Relaxed structures from a DFT study of interstitial H near the interface of Si3N4 on Si(001)

They can include metastable forms and reference structures, such as a clean host or a free molecule. Learned potentials proposed many of the starting structures, and made any amorphous part.

A periodic cell (H19N72Si163, net moment 1 μB), relaxed in r2SCAN:
254
Lattice="11.5491 0 0 0 11.5491 0 0.5542 0.4135 28.1478" pbc="T T T"
N 6.865 3.528 0.034
Si 6.567 8.947 0.048
N 11.407 5.024 0.095
N 6.565 10.635 0.129
H 0.112 5.989 0.271
N 4.041 3.932 0.469
N 4.163 0.219 0.578
Si 9.72 0.457 0.797
Si 9.929 4.557 0.986
Si 9.723 8.465 0.976
Si 2.484 3.457 1.148
Si 5.644 3.797 1.217
Si 2.555 11.515 1.242
Si 2.818 7.724 1.325
Si 5.652 11.412 1.416
Si 5.212 7.833 1.547
Si 9.972 2.369 2.217
Si 2.128 5.664 2.342
Si 9.774 6.391 2.379
Si 5.887 5.808 2.509
Si 9.634 10.207 2.483
Si 5.995 1.917 2.577
Si 2.167 9.635 2.577
Si 2.271 1.804 2.706
Si 5.719 9.676 2.932
Si 8.038 2.167 3.72
Si 0.189 6.06 3.7
Si 0.206 2.152 3.784
Si 7.875 6.054 3.77
Si 0.102 9.887 3.765
Si 3.968 5.775 3.887
Si 7.827 9.852 3.951
Si 4.149 1.933 4.054
Si 3.842 9.736 4.221
Si 0.186 4.112 5.105
Si 7.93 4.082 5.111
Si 0.17 7.931 5.139
Si 0.169 0.23 5.186
Si 7.892 0.278 5.217
Si 7.854 7.891 5.239
Si 4.048 3.93 5.298
Si 3.951 7.703 5.318
Si 4.006 0.126 5.49
Si 9.829 4.064 6.507
Si 9.811 7.867 6.548
Si 9.81 0.193 6.584
Si 2.064 4.035 6.559
Si 6.021 4.036 6.555
Si 5.932 7.845 6.597
Si 2.022 7.854 6.611
Si 2.013 0.21 6.682
Si 6.014 0.194 6.678
Si 9.812 2.158 7.907
Si 9.814 5.952 7.923
Si 9.806 9.789 7.928
Si 2.038 2.159 7.982
Si 5.977 2.153 7.976
Si 2.054 5.937 7.953
Si 5.969 5.936 7.952
Si 2.067 9.778 7.968
Si 5.973 9.766 7.967
Si 4.008 2.162 9.289
Si 7.911 2.158 9.308
Si 11.684 2.159 9.341
Si 11.708 5.938 9.325
Si 4.009 5.964 9.276
Si 7.891 5.952 9.299
Si 4.019 9.791 9.296
Si 7.893 9.762 9.32
Si 11.708 9.768 9.332
Si 4.016 0.197 10.597
Si 7.89 0.197 10.6
Si 11.714 0.188 10.622
Si 3.998 4.078 10.672
Si 7.883 4.072 10.706
Si 11.712 4.067 10.733
Si 7.892 7.839 10.7
Si 11.709 7.838 10.709
Si 4.015 7.86 10.679
Si 5.949 0.243 11.925
Si 2.101 0.225 11.957
Si 5.916 4.096 12.03
Si 5.945 7.868 12.042
Si 9.797 11.677 11.964
Si 2.108 4.093 12.084
Si 9.796 4.073 12.086
Si 9.796 7.786 12.092
Si 2.094 7.87 12.067
Si 5.882 2.147 13.325
Si 9.803 2.062 13.268
Si 9.795 9.756 13.342
Si 2.071 9.866 13.32
Si 5.981 9.877 13.266
Si 2.139 2.124 13.361
Si 2.107 5.979 13.535
Si 5.918 5.961 13.489
Si 9.803 5.919 13.586
Si 7.856 2.017 14.538
Si 4.048 10.048 14.55
Si 11.72 2.024 14.602
Si 7.866 9.735 14.668
Si 11.704 9.774 14.703
Si 4.019 2.167 14.791
Si 7.808 5.848 14.909
Si 4.03 6.13 14.908
Si 11.766 5.929 14.979
Si 7.861 11.708 15.925
Si 4.121 8.272 15.957
Si 11.624 11.713 16.014
Si 4.012 0.267 16.144
Si 7.876 3.743 16.078
Si 11.714 3.795 16.101
Si 7.776 7.861 16.138
Si 11.837 7.975 16.24
Si 3.986 3.31 16.899
H 9.61 9.778 17.145
Si 9.685 0.674 17.298
Si 9.799 3.153 17.295
Si 9.741 8.289 17.311
Si 2.353 8.663 17.396
Si 6.06 11.673 17.406
Si 1.955 11.763 17.404
Si 5.914 8.508 17.458
H 3.957 1.948 17.609
Si 6.255 3.163 17.697
Si 1.735 3.264 17.785
N 6.089 10.1 18.189
N 2.093 10.225 18.264
N 6.403 1.492 18.492
N 1.518 1.591 18.499
N 2.771 7.413 18.544
N 5.655 7.338 18.718
H 6.368 6.613 18.756
N 9.808 3.989 18.892
H 11.588 7.165 18.91
H 6.818 10.056 18.912
N 6.679 4.314 18.973
N 1.321 4.504 18.974
Si 4.182 6.806 19.4
Si 9.909 11.137 19.424
N 4.025 5.071 19.45
Si 1.361 7.315 19.547
N 11.12 9.877 19.458
Si 9.816 8.693 19.622
Si 8.245 4.054 19.71
Si 11.324 4.23 19.79
Si 1.237 10.13 19.802
Si 0.731 1.33 20.085
N 8.729 10.047 20.123
Si 6.459 1.651 20.245
Si 5.379 4.27 20.197
N 10.624 0.828 20.305
Si 2.477 4.875 20.277
H 10.004 1.605 20.508
N 1.64 8.715 20.554
N 7.843 2.61 20.658
N 5.124 2.666 20.692
N 0.48 2.895 20.679
N 1.758 6.318 20.826
N 1.579 11.512 20.826
H 4.015 10.241 20.876
N 9.303 7.743 20.999
N 8.404 5.04 21.119
H 6.122 8.623 21.076
N 4.17 7.155 21.181
N 10.963 5.056 21.296
N 6.012 0.535 21.527
Si 2.594 7.713 21.534
H 6.533 5.754 21.612
Si 8.35 9.194 21.611
N 5.788 5.071 21.676
Si 9.61 6.141 21.706
N 3.098 4.352 21.821
N 6.624 9.189 21.759
N 3.995 10.38 21.888
Si 8.305 3.584 22.032
Si 11.254 3.475 22.071
Si 4.895 1.772 22.159
Si 4.296 5.686 22.215
Si 2.657 11.455 22.236
Si 5.707 10.548 22.307
N 3.179 1.556 22.368
N 9.79 2.776 22.419
H 11.602 8.755 22.493
Si 2.514 3.086 22.846
H 11.031 11.563 22.807
N 11.316 7.96 23.055
N 2.424 8.066 23.121
N 0.831 3.022 23.233
N 8.974 9.528 23.238
N 9.303 6.407 23.438
N 7.992 3.798 23.741
N 5.449 2.02 23.818
Si 9.829 8.075 23.842
N 2.108 10.824 23.816
N 10.902 11.513 23.818
N 8.23 0.932 23.868
Si 9.108 2.403 23.934
N 4.229 5.935 23.919
Si 1.115 7.416 23.936
N 6.059 10.807 24.015
N 1.367 5.773 24.09
Si 9.239 11.07 24.185
H 4.447 7.908 24.252
Si 2.678 9.233 24.326
Si 6.594 0.867 24.448
N 3.094 3.515 24.382
H 0.605 5.259 24.524
Si 8.402 5.319 24.499
Si 2.835 5.19 24.747
N 4.311 8.809 24.703
Si 0.81 11.527 24.78
Si 11.989 2.728 24.855
N 7.052 6.294 24.898
Si 5.505 5.63 25.024
N 10.283 2.493 25.101
Si 4.479 2.785 25.073
N 1.414 8.417 25.333
Si 5.566 9.756 25.3
N 1.304 1.472 25.541
N 10.108 8.387 25.565
N 5.248 4.129 25.797
N 11.955 4.076 25.908
N 8.821 10.828 25.863
N 9.128 4.881 26.029
N 6.584 0.998 26.192
N 11.902 10.701 26.153
N 3.935 1.721 26.319
Si 10.317 3.716 26.268
N 6.991 8.832 26.291
Si 11.675 9.024 26.271
Si 8.83 9.216 26.363
N 2.821 5.33 26.488
Si 6.774 7.068 26.454
N 4.756 10.567 26.533
N 5.198 6.511 26.575
Si 2.317 1.709 26.945
Si 5.045 0.624 27.006
H 4.042 10.029 27.006
Si 8.011 11.932 27.034
Si 4.448 5.055 27.074
Si 1.424 4.569 27.163
H 10.281 3.259 27.655
Si 8.591 5.081 27.694
N 7.795 6.579 27.701
Si 12.007 11.069 27.829
N 9.041 1.328 27.901
N 2.064 3.175 27.941
H 2.991 8.324 28.042
N 11.613 9.239 28.038
N 2.046 11.876 28
H 7.757 2.973 28.125
H 8.388 7.309 28.085
N 8.849 8.995 28.072

A periodic cell (H19N72Si163, net moment 1 μB), relaxed in r2SCAN:
254
Lattice="11.5491 0 0 0 11.5491 0 0.5542 0.4135 28.1478" pbc="T T T"
N 6.861 3.524 0.035
Si 6.579 8.944 0.046
N 11.406 5.019 0.094
N 6.586 10.632 0.146
H 0.08 5.998 0.233
N 4.037 3.929 0.468
N 4.172 0.229 0.587
Si 9.725 0.442 0.816
Si 9.929 4.545 0.977
Si 9.723 8.45 0.987
Si 2.477 3.461 1.142
Si 5.638 3.795 1.214
Si 2.564 11.523 1.247
Si 2.817 7.727 1.323
Si 5.661 11.41 1.419
Si 5.215 7.833 1.544
Si 9.971 2.365 2.224
Si 2.122 5.668 2.341
Si 9.766 6.377 2.383
Si 5.881 5.807 2.508
Si 9.626 10.193 2.496
Si 5.996 1.918 2.581
Si 2.165 9.635 2.578
Si 2.27 1.813 2.708
Si 5.715 9.671 2.934
Si 8.038 2.167 3.725
Si 0.183 6.057 3.701
Si 0.205 2.154 3.79
Si 7.868 6.049 3.772
Si 0.098 9.885 3.765
Si 3.962 5.776 3.886
Si 7.819 9.847 3.959
Si 4.147 1.938 4.054
Si 3.837 9.737 4.22
Si 0.18 4.116 5.113
Si 7.925 4.082 5.118
Si 0.163 7.93 5.143
Si 0.165 0.229 5.186
Si 7.89 0.275 5.22
Si 7.848 7.886 5.244
Si 4.041 3.933 5.301
Si 3.946 7.702 5.32
Si 3.998 0.127 5.486
Si 9.824 4.068 6.515
Si 9.809 0.189 6.585
Si 2.059 4.04 6.565
Si 6.015 4.037 6.557
Si 5.926 7.847 6.598
Si 2.016 7.857 6.612
Si 9.804 7.869 6.551
Si 2.007 0.211 6.68
Si 6.005 0.194 6.668
Si 9.808 2.154 7.904
Si 9.803 5.96 7.935
Si 9.804 9.789 7.938
Si 5.965 2.147 7.966
Si 2.032 2.159 7.98
Si 2.048 5.943 7.959
Si 5.957 5.938 7.952
Si 2.062 9.783 7.969
Si 5.964 9.773 7.962
Si 7.9 2.149 9.291
Si 4.002 2.159 9.283
Si 11.678 2.159 9.338
Si 11.701 5.948 9.333
Si 4.005 5.97 9.282
Si 7.874 5.961 9.303
Si 4.014 9.794 9.295
Si 7.881 9.772 9.316
Si 11.708 9.767 9.342
Si 4.008 0.198 10.593
Si 7.878 0.202 10.604
Si 11.708 0.194 10.624
Si 3.996 4.073 10.661
Si 7.865 4.055 10.679
Si 11.705 4.069 10.726
Si 11.717 7.844 10.731
Si 4.011 7.87 10.682
Si 7.86 7.859 10.697
Si 5.934 0.245 11.93
Si 2.096 0.223 11.957
Si 5.915 4.073 12.018
Si 9.789 11.695 11.967
Si 2.107 4.09 12.066
Si 9.771 4.071 12.054
Si 9.77 7.814 12.068
Si 2.113 7.858 12.097
Si 5.926 7.881 12.068
Si 2.141 2.129 13.345
Si 5.855 2.135 13.339
Si 9.79 2.083 13.271
Si 9.766 9.775 13.336
Si 2.062 9.874 13.327
Si 5.955 9.903 13.297
Si 2.14 5.949 13.545
Si 5.935 5.942 13.457
Si 9.759 5.935 13.512
Si 7.837 2.023 14.545
Si 11.729 2.061 14.591
Si 4.016 10.078 14.608
Si 7.85 9.769 14.696
Si 11.683 9.769 14.691
Si 3.985 2.232 14.835
Si 7.808 5.863 14.894
Si 11.708 5.931 14.857
Si 4.108 5.986 14.956
Si 4.18 8.191 15.889
Si 11.693 3.881 16.048
Si 7.848 11.74 15.969
Si 11.552 11.738 15.959
Si 7.875 3.757 16.072
Si 7.785 7.878 16.136
Si 3.916 0.32 16.2
Si 11.813 7.905 16.154
Si 4.081 4.037 16.445
H 9.649 9.752 17.123
Si 9.804 3.167 17.282
Si 9.764 8.263 17.306
Si 2.372 8.438 17.266
Si 9.696 0.683 17.364
Si 5.905 8.524 17.45
Si 1.806 11.526 17.444
Si 5.979 11.718 17.402
Si 1.945 3.807 17.54
Si 6.174 3.263 17.649
H 2.15 2.381 17.913
N 2.052 9.933 18.039
N 6.05 10.134 18.16
N 6.247 1.576 18.457
N 2.772 7.3 18.5
N 5.65 7.359 18.708
H 6.407 6.692 18.828
N 1.11 0.476 18.91
N 9.781 4.009 18.859
H 11.63 7.298 18.915
H 6.761 10.087 18.903
N 6.639 4.339 18.976
N 1.304 4.625 18.985
Si 4.185 6.812 19.401
N 4.003 5.086 19.477
N 11.093 9.846 19.515
Si 9.869 11.094 19.529
Si 1.401 7.43 19.56
Si 9.825 8.654 19.622
Si 8.223 4.06 19.691
Si 11.324 4.187 19.733
Si 1.237 10.306 19.706
N 8.659 9.957 20.075
Si 6.406 1.682 20.233
Si 5.351 4.286 20.223
Si 2.432 4.983 20.31
Si 0.521 1.102 20.375
N 1.789 8.86 20.459
N 10.403 0.67 20.649
N 7.813 2.614 20.634
N 0.405 2.795 20.586
N 5.096 2.688 20.731
H 9.785 1.431 20.906
N 1.748 6.447 20.87
N 9.302 7.706 21
H 3.945 10.25 20.976
N 8.404 5.033 21.109
H 6.074 8.599 21.136
N 4.183 7.193 21.181
N 1.409 11.409 21.235
N 10.983 5.02 21.251
N 5.999 0.536 21.512
Si 2.628 7.852 21.528
H 6.514 5.777 21.624
Si 8.33 9.153 21.601
N 5.772 5.092 21.693
Si 9.631 6.113 21.691
N 3.055 4.398 21.829
N 6.606 9.174 21.789
Si 11.251 3.446 22.013
Si 8.287 3.582 22.018
N 3.992 10.39 21.987
Si 4.891 1.764 22.181
Si 4.276 5.727 22.218
Si 5.709 10.551 22.326
N 3.193 1.559 22.419
N 9.776 2.792 22.411
Si 2.643 11.444 22.404
H 11.6 8.803 22.503
Si 2.517 3.096 22.837
H 11.101 11.445 22.843
N 11.331 7.991 23.05
N 2.438 8.136 23.136
N 0.826 3.008 23.192
N 8.973 9.514 23.229
N 9.333 6.388 23.433
N 7.98 3.796 23.735
N 5.463 2.016 23.835
Si 9.841 8.07 23.832
N 8.242 0.927 23.872
Si 9.105 2.407 23.924
N 4.226 5.951 23.927
Si 1.132 7.443 23.919
N 10.929 11.47 23.851
N 2.19 10.843 24.01
N 6.076 10.808 24.035
N 1.377 5.797 24.07
Si 9.253 11.057 24.179
H 4.47 7.904 24.285
N 3.084 3.525 24.382
Si 2.703 9.23 24.409
Si 6.609 0.868 24.464
H 0.597 5.285 24.469
Si 8.407 5.315 24.488
Si 2.83 5.202 24.743
Si 11.992 2.735 24.827
N 4.333 8.786 24.769
Si 0.813 11.516 24.846
N 7.059 6.295 24.894
Si 5.508 5.631 25.02
N 10.287 2.501 25.082
Si 4.471 2.785 25.069
Si 5.585 9.758 25.318
N 1.417 8.396 25.364
N 1.278 1.486 25.57
N 10.113 8.378 25.567
N 5.245 4.129 25.793
N 11.96 4.088 25.882
N 8.821 10.823 25.863
N 9.125 4.873 26.026
N 6.597 1.007 26.21
N 11.88 10.69 26.208
N 3.931 1.725 26.325
Si 10.327 3.719 26.25
N 7.003 8.828 26.305
Si 11.678 9.006 26.293
Si 8.84 9.212 26.362
N 2.82 5.335 26.488
Si 6.783 7.062 26.454
N 5.21 6.504 26.582
N 4.787 10.571 26.56
Si 5.051 0.636 27.009
Si 2.31 1.713 26.951
H 4.06 10.039 27.019
Si 8.025 11.927 27.039
Si 1.421 4.573 27.148
Si 4.447 5.053 27.069
H 10.3 3.26 27.64
Si 8.589 5.072 27.687
N 7.8 6.572 27.707
N 9.063 1.318 27.906
N 2.056 3.182 27.943
Si 12.017 11.047 27.872
H 2.992 8.324 28.041
N 2.05 11.88 28.015
H 7.746 2.968 28.119
H 8.404 7.302 28.076
N 8.861 8.989 28.076
N 11.629 9.206 28.073

A periodic cell (H19N72Si163, net moment 1 μB), relaxed in r2SCAN:
254
Lattice="11.5491 0 0 0 11.5491 0 0.5542 0.4135 28.1478" pbc="T T T"
N 6.859 3.53 0.024
N 11.4 5.025 0.085
Si 6.566 8.949 0.051
N 6.556 10.638 0.117
H 0.119 5.982 0.284
N 4.039 3.93 0.465
N 4.159 0.22 0.57
Si 9.714 0.455 0.803
Si 9.924 4.555 0.98
Si 9.718 8.464 0.978
Si 2.48 3.46 1.148
Si 5.643 3.797 1.216
Si 2.551 11.518 1.24
Si 2.815 7.726 1.324
Si 5.648 11.415 1.413
Si 5.21 7.831 1.545
Si 9.967 2.369 2.219
Si 2.126 5.666 2.343
Si 9.768 6.387 2.376
Si 5.886 5.807 2.509
Si 9.63 10.204 2.485
Si 5.993 1.918 2.578
Si 2.164 9.636 2.575
Si 2.266 1.805 2.704
Si 5.718 9.676 2.928
Si 8.036 2.164 3.725
Si 0.185 6.056 3.7
Si 0.201 2.149 3.788
Si 7.873 6.051 3.773
Si 0.1 9.885 3.766
Si 3.966 5.774 3.887
Si 7.824 9.849 3.953
Si 4.145 1.933 4.053
Si 3.841 9.734 4.218
Si 0.183 4.11 5.109
Si 7.929 4.08 5.119
Si 0.167 7.927 5.141
Si 0.165 0.225 5.193
Si 7.893 0.272 5.225
Si 7.852 7.887 5.243
Si 4.046 3.929 5.302
Si 3.948 7.701 5.32
Si 4.004 0.123 5.489
Si 9.83 4.061 6.516
Si 9.809 0.182 6.597
Si 2.063 4.033 6.564
Si 6.019 4.035 6.562
Si 2.019 7.848 6.614
Si 5.929 7.841 6.6
Si 9.81 7.861 6.552
Si 2.013 0.203 6.686
Si 6.01 0.19 6.681
Si 9.813 2.152 7.912
Si 9.813 5.951 7.933
Si 9.805 9.774 7.944
Si 5.976 2.149 7.978
Si 2.041 2.154 7.983
Si 2.054 5.934 7.959
Si 5.967 5.936 7.96
Si 2.066 9.771 7.972
Si 5.969 9.761 7.97
Si 4.008 2.156 9.294
Si 7.912 2.153 9.311
Si 11.688 2.153 9.346
Si 11.71 5.937 9.336
Si 4.007 5.96 9.287
Si 7.889 5.954 9.311
Si 7.883 9.748 9.331
Si 4.016 9.777 9.303
Si 11.713 9.752 9.347
Si 4.016 0.188 10.595
Si 7.891 0.187 10.6
Si 11.715 0.181 10.627
Si 3.998 4.071 10.68
Si 7.881 4.068 10.71
Si 11.715 4.064 10.739
Si 7.876 7.831 10.732
Si 11.725 7.825 10.741
Si 4.012 7.852 10.698
Si 5.95 0.226 11.918
Si 2.103 0.207 11.958
Si 5.918 4.087 12.033
Si 9.797 11.679 11.966
Si 2.109 4.086 12.092
Si 9.797 4.079 12.084
Si 2.112 7.84 12.117
Si 5.924 7.833 12.085
Si 9.798 7.798 12.101
Si 2.145 2.109 13.349
Si 5.876 2.131 13.307
Si 9.802 2.067 13.264
Si 2.076 9.861 13.335
Si 5.988 9.867 13.264
Si 9.804 9.77 13.358
Si 5.891 5.918 13.537
Si 2.135 5.941 13.595
Si 9.797 5.931 13.577
Si 7.849 2.027 14.525
Si 11.726 2.033 14.59
Si 4.059 10.012 14.56
Si 7.867 9.736 14.671
Si 11.718 9.795 14.734
Si 4.019 2.199 14.792
Si 7.809 5.853 14.912
Si 11.751 5.949 14.976
Si 4.038 5.949 15.089
Si 7.84 11.718 15.911
Si 4.128 8.221 15.974
Si 11.621 11.755 16.039
Si 4.027 0.273 16.102
Si 7.863 3.754 16.07
Si 11.687 3.812 16.075
Si 7.769 7.868 16.146
Si 11.839 7.981 16.252
Si 4.029 3.852 16.534
H 9.599 9.79 17.167
Si 9.656 0.689 17.287
Si 9.788 3.152 17.279
Si 9.736 8.297 17.308
Si 2.015 11.711 17.337
Si 2.359 8.652 17.391
Si 6.029 11.698 17.381
Si 5.91 8.529 17.468
Si 6.175 3.223 17.633
Si 1.848 3.498 17.627
N 6.065 10.135 18.187
N 2.117 10.224 18.268
N 6.277 1.55 18.449
N 1.8 1.61 18.555
N 2.772 7.424 18.563
H 6.391 6.674 18.819
N 5.662 7.381 18.754
N 9.805 3.995 18.873
N 6.648 4.334 18.944
N 1.339 4.547 18.95
H 11.583 7.184 18.923
H 6.8 10.099 18.904
H 2.718 1.651 19.027
N 4.018 5.099 19.441
Si 4.187 6.833 19.415
N 11.128 9.888 19.448
Si 9.906 11.133 19.38
Si 1.358 7.333 19.557
Si 9.821 8.695 19.613
Si 8.224 4.068 19.669
Si 11.327 4.248 19.75
Si 1.24 10.137 19.793
Si 0.727 1.331 20.145
N 8.742 10.059 20.117
N 10.633 0.864 20.213
Si 6.418 1.679 20.207
Si 5.37 4.293 20.184
Si 2.477 4.907 20.279
H 10.011 1.655 20.358
N 7.822 2.617 20.611
N 1.641 8.735 20.564
N 5.09 2.689 20.68
N 0.507 2.919 20.65
N 1.746 6.337 20.84
N 1.578 11.522 20.837
H 4.004 10.247 20.875
N 9.301 7.751 20.989
H 6.138 8.669 21.024
N 8.398 5.044 21.087
N 4.164 7.166 21.193
N 10.958 5.062 21.263
N 5.995 0.555 21.497
Si 2.59 7.726 21.545
H 6.532 5.763 21.609
Si 8.354 9.206 21.602
N 5.785 5.082 21.666
Si 9.6 6.145 21.686
N 6.627 9.211 21.736
N 3.096 4.366 21.815
N 3.994 10.389 21.886
Si 11.252 3.491 22.046
Si 8.302 3.582 21.992
Si 4.891 1.788 22.153
Si 4.296 5.697 22.219
Si 5.71 10.565 22.293
Si 2.664 11.459 22.259
N 3.173 1.567 22.356
N 9.79 2.769 22.372
H 11.603 8.766 22.502
Si 2.512 3.101 22.84
H 11.04 11.526 22.805
N 11.316 7.965 23.054
N 2.42 8.075 23.13
N 0.826 3.031 23.21
N 8.973 9.53 23.229
N 9.298 6.407 23.419
N 7.999 3.798 23.703
N 8.229 0.935 23.849
N 5.446 2.026 23.809
Si 9.826 8.076 23.836
N 2.109 10.829 23.824
N 10.901 11.508 23.814
Si 9.112 2.404 23.898
N 4.226 5.938 23.919
Si 1.111 7.423 23.942
N 6.06 10.816 24
N 1.363 5.779 24.09
H 4.45 7.915 24.24
Si 9.233 11.071 24.179
Si 2.679 9.235 24.34
Si 6.595 0.875 24.442
N 3.087 3.521 24.376
H 0.604 5.268 24.534
Si 8.396 5.316 24.481
Si 2.831 5.196 24.749
N 4.315 8.813 24.697
Si 11.991 2.737 24.839
Si 0.804 11.532 24.786
N 7.048 6.293 24.883
Si 5.502 5.631 25.022
N 10.284 2.503 25.065
Si 4.473 2.787 25.07
N 1.411 8.423 25.339
Si 5.571 9.761 25.291
N 1.3 1.48 25.53
N 10.102 8.39 25.557
N 5.244 4.13 25.791
N 11.951 4.078 25.898
N 8.812 10.83 25.852
N 9.117 4.873 26.009
N 6.583 1.005 26.182
N 11.892 10.707 26.155
N 3.93 1.721 26.309
Si 10.31 3.712 26.25
N 6.989 8.834 26.276
Si 11.668 9.029 26.275
Si 6.775 7.071 26.444
Si 8.823 9.219 26.358
N 2.818 5.333 26.486
N 4.753 10.575 26.516
N 5.2 6.511 26.569
Si 2.312 1.711 26.942
Si 5.043 0.627 27.001
H 4.059 10.026 27.007
Si 8.008 11.935 27.03
Si 4.446 5.056 27.074
Si 1.419 4.57 27.159
H 10.269 3.243 27.631
Si 8.588 5.077 27.682
N 7.802 6.58 27.683
Si 12.002 11.072 27.835
N 9.044 1.324 27.892
N 2.062 3.176 27.933
H 2.991 8.326 28.04
N 11.607 9.24 28.037
N 2.043 11.878 27.993
H 7.751 2.975 28.118
H 8.39 7.309 28.076
N 8.846 9 28.066
